Relaxed structures from a DFT study of CO2 adsorbed on fluorinated monoclinic ZrO2(-111), with 18.0 F per nm²

They can include metastable forms and reference structures, such as a clean host or a free molecule. Learned potentials proposed many of the starting structures, and made any amorphous part.

A slab (CF48O50Zr36), relaxed in r2SCAN+rVV10 with the first 48 atoms held:
135
Lattice="11.9703 0 0 -4.9808 11.1149 0 0 0 28" pbc="T T F"
F 9.416 1.998 5.005
F 3.769 5.708 5.004
F -1.879 9.416 5
F 6.556 1.361 5.582
F 0.907 5.067 5.582
F 7.224 8.771 5.582
F 2.499 2.95 5.812
F 8.819 6.657 5.812
F 3.168 10.36 5.813
F -0.054 2.424 5.918
F 6.268 6.127 5.92
F 0.618 9.832 5.919
F 1.662 0.015 6.116
F 7.983 3.722 6.116
F 2.332 7.427 6.116
F 10.669 0.321 6.457
F 5.018 4.027 6.457
F -0.633 7.733 6.457
Zr 9.733 2.516 6.792
Zr 4.082 6.221 6.792
Zr -1.568 9.925 6.79
O 4.276 0.652 6.855
O -1.375 4.358 6.854
O 4.945 8.062 6.856
Zr 6.382 0.217 7.083
Zr 0.731 3.923 7.081
Zr 7.05 7.628 7.082
Zr 3.832 2.529 7.253
Zr -1.818 6.235 7.253
Zr 4.502 9.94 7.253
F 8.421 0.907 7.529
F 2.77 4.612 7.528
F -2.88 8.319 7.529
Zr 0.495 0.382 7.725
Zr 6.815 4.087 7.724
Zr 1.165 7.793 7.724
F 1.828 2.098 7.913
F 8.149 5.802 7.914
F 2.499 9.507 7.915
O 5.924 2.207 7.965
O 0.273 5.912 7.965
O 6.593 9.617 7.966
O -0.662 2.122 8.224
O 5.658 5.827 8.225
O 0.008 9.533 8.225
O 8.57 3.279 8.473
O 2.92 6.984 8.473
O -2.73 10.69 8.473
O 3.852 2.962 9.197
O -1.798 6.673 9.195
O 4.522 10.374 9.21
O 6.663 0.244 9.526
O 1.004 3.944 9.507
O 7.321 7.657 9.516
O 0.222 0.288 9.842
O 6.545 3.99 9.84
O 0.893 7.7 9.838
Zr 5.557 2.02 10.128
Zr -0.093 5.724 10.122
Zr 6.221 9.434 10.142
O 4.251 0.463 10.309
Zr -0.284 2.363 10.335
O -1.402 4.167 10.298
Zr 6.036 6.068 10.333
O 4.921 7.872 10.322
Zr 0.388 9.775 10.337
Zr 8.609 3.543 10.54
Zr 2.954 7.239 10.541
Zr -2.693 10.951 10.544
O 9.722 1.737 10.567
O 4.069 5.439 10.553
O -1.577 9.148 10.564
Zr 2.77 3.883 10.745
Zr -2.878 7.588 10.744
Zr 8.431 0.174 10.773
O 1.78 1.909 11.03
O 8.094 5.615 11.026
O 2.456 9.312 11.033
O 7.325 1.956 11.386
O 1.665 5.66 11.36
O -3.975 9.37 11.371
O 4.477 2.941 11.676
O -1.174 6.632 11.676
O 5.142 10.341 11.726
O -0.245 2.649 12.398
O 6.056 6.309 12.403
O 0.426 10.041 12.4
O 2.659 0.084 12.663
O 8.985 3.803 12.65
O 3.318 7.455 12.655
F 0.173 0.126 12.941
O 2.401 3.701 12.898
O -3.246 7.391 12.887
O 3.066 11.092 12.93
F 6.5 3.803 12.971
F 0.841 7.509 12.964
Zr 1.51 1.828 13.138
Zr 7.827 5.529 13.14
Zr 2.178 9.219 13.131
F 5.535 1.295 13.347
F 6.244 8.662 13.348
F -0.098 4.989 13.359
Zr 4.486 3.369 13.627
Zr -1.159 7.06 13.623
Zr 5.192 10.774 13.687
Zr 7.596 1.978 13.755
Zr 1.949 5.688 13.794
Zr -3.676 9.382 13.782
O 9.7 1.549 13.951
O 4.05 5.247 14.031
O -1.562 8.948 13.971
Zr -1.415 3.391 14.09
Zr 4.91 7.085 14.092
Zr -0.733 10.8 14.111
F 3.288 1.881 14.431
F -2.356 5.571 14.432
F 3.986 9.225 14.372
F 0.327 2.152 14.749
F 6.665 5.897 14.758
F 1.036 9.595 14.759
F 8.399 3.436 14.964
F 2.744 7.165 14.983
F 6.68 10.29 15.007
F -2.825 10.832 14.992
F 5.805 2.978 15.074
F 0.187 6.65 15.065
F 7.328 0.866 15.273
F 1.772 4.522 15.284
F 8.192 8.189 15.266
F 4.598 0.212 15.89
F -1.092 3.879 15.885
F 5.242 7.649 15.876
O 4.602 11.006 16.273
C 3.824 10.455 16.951
O 3.066 9.913 17.625

A slab (CF48O50Zr36), relaxed in r2SCAN+rVV10 with the first 48 atoms held:
135
Lattice="11.9703 0 0 -4.9808 11.1149 0 0 0 28" pbc="T T F"
F 9.416 1.998 5.005
F 3.769 5.708 5.004
F -1.879 9.416 5
F 6.556 1.361 5.582
F 0.907 5.067 5.582
F 7.224 8.771 5.582
F 2.499 2.95 5.812
F 8.819 6.657 5.812
F 3.168 10.36 5.813
F -0.054 2.424 5.918
F 6.268 6.127 5.92
F 0.618 9.832 5.919
F 1.662 0.015 6.116
F 7.983 3.722 6.116
F 2.332 7.427 6.116
F 10.669 0.321 6.457
F 5.018 4.027 6.457
F -0.633 7.733 6.457
Zr 9.733 2.516 6.792
Zr 4.082 6.221 6.792
Zr -1.568 9.925 6.79
O 4.276 0.652 6.855
O -1.375 4.358 6.854
O 4.945 8.062 6.856
Zr 6.382 0.217 7.083
Zr 0.731 3.923 7.081
Zr 7.05 7.628 7.082
Zr 3.832 2.529 7.253
Zr -1.818 6.235 7.253
Zr 4.502 9.94 7.253
F 8.421 0.907 7.529
F 2.77 4.612 7.528
F -2.88 8.319 7.529
Zr 0.495 0.382 7.725
Zr 6.815 4.087 7.724
Zr 1.165 7.793 7.724
F 1.828 2.098 7.913
F 8.149 5.802 7.914
F 2.499 9.507 7.915
O 5.924 2.207 7.965
O 0.273 5.912 7.965
O 6.593 9.617 7.966
O -0.662 2.122 8.224
O 5.658 5.827 8.225
O 0.008 9.533 8.225
O 8.57 3.279 8.473
O 2.92 6.984 8.473
O -2.73 10.69 8.473
O 3.852 2.962 9.197
O -1.798 6.673 9.195
O 4.522 10.375 9.21
O 6.663 0.244 9.526
O 1.004 3.944 9.507
O 7.322 7.657 9.516
O 0.222 0.288 9.842
O 6.545 3.99 9.84
O 0.894 7.7 9.838
Zr 5.557 2.02 10.128
Zr -0.093 5.724 10.123
Zr 6.222 9.434 10.143
O 4.251 0.463 10.309
Zr -0.284 2.363 10.335
O -1.402 4.167 10.298
Zr 6.036 6.068 10.333
O 4.921 7.872 10.322
Zr 0.388 9.775 10.337
Zr 8.609 3.543 10.539
Zr 2.955 7.239 10.541
Zr -2.693 10.951 10.544
O 9.722 1.737 10.567
O 4.069 5.44 10.554
O -1.577 9.148 10.565
Zr 2.77 3.883 10.745
Zr -2.878 7.589 10.744
Zr 8.431 0.174 10.773
O 1.78 1.909 11.03
O 8.095 5.615 11.026
O 2.456 9.312 11.034
O 7.325 1.956 11.387
O 1.665 5.66 11.36
O -3.975 9.37 11.371
O 4.477 2.941 11.676
O -1.174 6.632 11.676
O 5.142 10.34 11.727
O -0.245 2.65 12.397
O 6.056 6.31 12.402
O 0.426 10.042 12.401
O 2.659 0.085 12.663
O 8.984 3.802 12.65
O 3.318 7.456 12.655
F 0.172 0.126 12.941
O 2.401 3.702 12.897
O -3.245 7.391 12.887
O 3.066 11.092 12.93
F 6.5 3.804 12.97
F 0.841 7.509 12.964
Zr 1.51 1.828 13.138
Zr 7.827 5.529 13.14
Zr 2.178 9.219 13.131
F 5.535 1.296 13.347
F 6.244 8.662 13.349
F -0.098 4.99 13.359
Zr 4.486 3.369 13.627
Zr -1.159 7.061 13.624
Zr 7.598 1.98 13.75
Zr 5.192 10.774 13.688
Zr 1.949 5.688 13.793
Zr -3.676 9.383 13.782
O 9.701 1.55 13.946
O 4.049 5.248 14.03
O -1.562 8.949 13.971
Zr -1.415 3.392 14.09
Zr 4.91 7.086 14.093
Zr -0.732 10.801 14.111
F 3.287 1.881 14.431
F -2.356 5.571 14.432
F 3.986 9.226 14.375
F 0.326 2.152 14.749
F 6.665 5.897 14.758
F 1.036 9.596 14.76
F 8.4 3.435 14.964
F 2.742 7.166 14.982
F 6.681 10.291 15.007
F -2.825 10.832 14.992
F 5.803 2.981 15.074
F 0.186 6.651 15.065
F 7.328 0.87 15.271
F 1.771 4.523 15.283
F 8.193 8.189 15.266
F 4.598 0.212 15.89
F -1.093 3.877 15.886
F 5.24 7.645 15.878
O 4.607 11.021 16.267
C 3.806 10.528 16.963
O 3.028 10.043 17.657

A slab (CF48O50Zr36), relaxed in r2SCAN+rVV10 with the first 48 atoms held:
135
Lattice="11.9703 0 0 -4.9808 11.1149 0 0 0 28" pbc="T T F"
F 9.416 1.998 5.005
F 3.769 5.708 5.004
F -1.879 9.416 5
F 6.556 1.361 5.582
F 0.907 5.067 5.582
F 7.224 8.771 5.582
F 2.499 2.95 5.812
F 8.819 6.657 5.812
F 3.168 10.36 5.813
F -0.054 2.424 5.918
F 6.268 6.127 5.92
F 0.618 9.832 5.919
F 1.662 0.015 6.116
F 7.983 3.722 6.116
F 2.332 7.427 6.116
F 10.669 0.321 6.457
F 5.018 4.027 6.457
F -0.633 7.733 6.457
Zr 9.733 2.516 6.792
Zr 4.082 6.221 6.792
Zr -1.568 9.925 6.79
O 4.276 0.652 6.855
O -1.375 4.358 6.854
O 4.945 8.062 6.856
Zr 6.382 0.217 7.083
Zr 0.731 3.923 7.081
Zr 7.05 7.628 7.082
Zr 3.832 2.529 7.253
Zr -1.818 6.235 7.253
Zr 4.502 9.94 7.253
F 8.421 0.907 7.529
F 2.77 4.612 7.528
F -2.88 8.319 7.529
Zr 0.495 0.382 7.725
Zr 6.815 4.087 7.724
Zr 1.165 7.793 7.724
F 1.828 2.098 7.913
F 8.149 5.802 7.914
F 2.499 9.507 7.915
O 5.924 2.207 7.965
O 0.273 5.912 7.965
O 6.593 9.617 7.966
O -0.662 2.122 8.224
O 5.658 5.827 8.225
O 0.008 9.533 8.225
O 8.57 3.279 8.473
O 2.92 6.984 8.473
O -2.73 10.69 8.473
O 3.852 2.962 9.197
O -1.798 6.673 9.195
O 4.522 10.375 9.21
O 6.663 0.245 9.526
O 1.004 3.944 9.507
O 7.321 7.658 9.516
O 0.222 0.289 9.842
O 6.545 3.99 9.84
O 0.894 7.7 9.838
Zr 5.557 2.02 10.128
Zr -0.093 5.724 10.123
Zr 6.222 9.434 10.142
O 4.251 0.463 10.309
Zr -0.284 2.363 10.335
O -1.402 4.167 10.298
Zr 6.036 6.068 10.333
O 4.921 7.872 10.322
Zr 0.388 9.775 10.337
Zr 8.609 3.543 10.539
Zr 2.954 7.239 10.541
Zr -2.693 10.951 10.544
O 9.722 1.737 10.567
O 4.069 5.44 10.554
O -1.577 9.149 10.565
Zr 2.769 3.884 10.745
Zr -2.878 7.589 10.744
Zr 8.431 0.174 10.773
O 1.78 1.909 11.03
O 8.095 5.615 11.026
O 2.456 9.312 11.033
O 7.325 1.956 11.387
O 1.665 5.66 11.36
O -3.976 9.37 11.371
O 4.477 2.941 11.676
O -1.174 6.632 11.676
O 5.142 10.34 11.727
O -0.245 2.65 12.397
O 6.056 6.31 12.402
O 0.426 10.042 12.401
O 2.659 0.085 12.663
O 8.984 3.803 12.65
O 3.319 7.457 12.655
F 0.172 0.126 12.941
O 2.401 3.702 12.897
O -3.246 7.392 12.887
O 3.066 11.092 12.93
F 6.5 3.804 12.971
F 0.841 7.509 12.964
Zr 1.51 1.828 13.138
Zr 7.827 5.529 13.14
Zr 2.178 9.219 13.131
F 5.535 1.296 13.347
F 6.243 8.662 13.349
F -0.098 4.99 13.359
Zr 4.486 3.369 13.627
Zr -1.16 7.061 13.624
Zr 5.191 10.774 13.687
Zr 7.597 1.98 13.751
Zr 1.949 5.688 13.794
Zr -3.676 9.383 13.782
O 9.7 1.55 13.947
O 4.049 5.248 14.03
O -1.563 8.949 13.972
Zr -1.415 3.392 14.09
Zr 4.909 7.086 14.093
Zr -0.733 10.801 14.111
F 3.287 1.881 14.431
F -2.356 5.571 14.432
F 3.986 9.226 14.376
F 0.326 2.152 14.749
F 6.665 5.898 14.758
F 1.036 9.595 14.76
F 8.399 3.435 14.963
F 2.742 7.166 14.982
F 6.68 10.291 15.007
F -2.826 10.833 14.992
F 5.803 2.981 15.074
F 0.186 6.651 15.065
F 7.327 0.869 15.271
F 1.771 4.523 15.283
F 8.192 8.189 15.266
F 4.598 0.212 15.89
F -1.093 3.878 15.885
F 5.24 7.646 15.878
O 4.604 11.019 16.273
C 3.806 10.516 16.965
O 3.03 10.021 17.655

A slab (CF48O50Zr36), relaxed in r2SCAN+rVV10 with the first 48 atoms held:
135
Lattice="11.9703 0 0 -4.9808 11.1149 0 0 0 28" pbc="T T F"
F 9.416 1.998 5.005
F 3.769 5.708 5.004
F -1.879 9.416 5
F 6.556 1.361 5.582
F 0.907 5.067 5.582
F 7.224 8.771 5.582
F 2.499 2.95 5.812
F 8.819 6.657 5.812
F 3.168 10.36 5.813
F -0.054 2.424 5.918
F 6.268 6.127 5.92
F 0.618 9.832 5.919
F 1.662 0.015 6.116
F 7.983 3.722 6.116
F 2.332 7.427 6.116
F 10.669 0.321 6.457
F 5.018 4.027 6.457
F -0.633 7.733 6.457
Zr 9.733 2.516 6.792
Zr 4.082 6.221 6.792
Zr -1.568 9.925 6.79
O 4.276 0.652 6.855
O -1.375 4.358 6.854
O 4.945 8.062 6.856
Zr 6.382 0.217 7.083
Zr 0.731 3.923 7.081
Zr 7.05 7.628 7.082
Zr 3.832 2.529 7.253
Zr -1.818 6.235 7.253
Zr 4.502 9.94 7.253
F 8.421 0.907 7.529
F 2.77 4.612 7.528
F -2.88 8.319 7.529
Zr 0.495 0.382 7.725
Zr 6.815 4.087 7.724
Zr 1.165 7.793 7.724
F 1.828 2.098 7.913
F 8.149 5.802 7.914
F 2.499 9.507 7.915
O 5.924 2.207 7.965
O 0.273 5.912 7.965
O 6.593 9.617 7.966
O -0.662 2.122 8.224
O 5.658 5.827 8.225
O 0.008 9.533 8.225
O 8.57 3.279 8.473
O 2.92 6.984 8.473
O -2.73 10.69 8.473
O 3.853 2.964 9.21
O -1.798 6.668 9.197
O 4.522 10.378 9.195
O 6.652 0.248 9.515
O 1.013 3.949 9.526
O 7.324 7.649 9.507
O 0.224 0.29 9.839
O 6.542 3.993 9.842
O 0.895 7.695 9.839
Zr 5.552 2.024 10.142
Zr -0.093 5.725 10.128
Zr 6.227 9.429 10.123
O 4.252 0.462 10.322
Zr -0.281 2.365 10.337
O -1.399 4.168 10.308
Zr 6.036 6.068 10.335
O 4.918 7.872 10.299
Zr 0.385 9.773 10.333
Zr 8.607 3.541 10.544
Zr 2.959 7.248 10.54
Zr -2.696 10.944 10.541
O 9.724 1.738 10.564
O 4.072 5.441 10.567
O -1.581 9.145 10.554
Zr 8.423 0.179 10.744
Zr -2.881 7.588 10.745
Zr 2.781 3.878 10.773
O 1.786 1.902 11.033
O 8.1 5.614 11.03
O 2.444 9.32 11.026
O 7.325 1.96 11.371
O 1.675 5.661 11.386
O -3.985 9.365 11.36
O 4.473 2.93 11.726
O -1.173 6.646 11.676
O 5.146 10.337 11.676
O -0.244 2.632 12.4
O 6.075 6.355 12.398
O 0.406 10.014 12.403
O 2.649 0.046 12.655
O 8.979 3.79 12.663
O 3.334 7.508 12.65
O 2.397 3.682 12.93
F 6.493 3.831 12.941
O -3.249 7.407 12.898
O 3.074 11.096 12.887
F 0.172 0.099 12.965
F 0.85 7.508 12.971
Zr 1.509 1.809 13.131
Zr 7.83 5.533 13.138
Zr 2.177 9.234 13.14
F 5.574 1.252 13.348
F -0.115 5.001 13.347
F 6.222 8.695 13.359
Zr -1.164 7.074 13.627
Zr 5.161 10.765 13.624
Zr 4.522 3.364 13.687
Zr 7.625 1.972 13.782
Zr 1.947 5.684 13.752
Zr -3.701 9.393 13.794
O 4.05 5.254 13.948
O 9.738 1.539 13.971
O -1.601 8.953 14.03
Zr -1.402 3.391 14.111
Zr 4.905 7.096 14.09
Zr -0.741 10.79 14.093
F 3.316 1.816 14.374
F -2.363 5.586 14.431
F 3.964 9.276 14.432
F 6.647 5.857 14.749
F 0.366 2.185 14.759
F 1.015 9.602 14.758
F 6.011 2.881 15.007
F 8.476 3.422 14.992
F 2.749 7.14 14.964
F -2.907 10.871 14.983
F 0.153 6.684 15.074
F 6.507 10.355 15.065
F 7.523 0.779 15.266
F 1.678 4.573 15.271
F 8.091 8.228 15.283
F 4.572 0.237 15.877
F -1.052 3.917 15.89
F 5.228 7.583 15.885
O 3.936 3.607 16.271
C 3.147 3.086 16.959
O 2.379 2.574 17.644
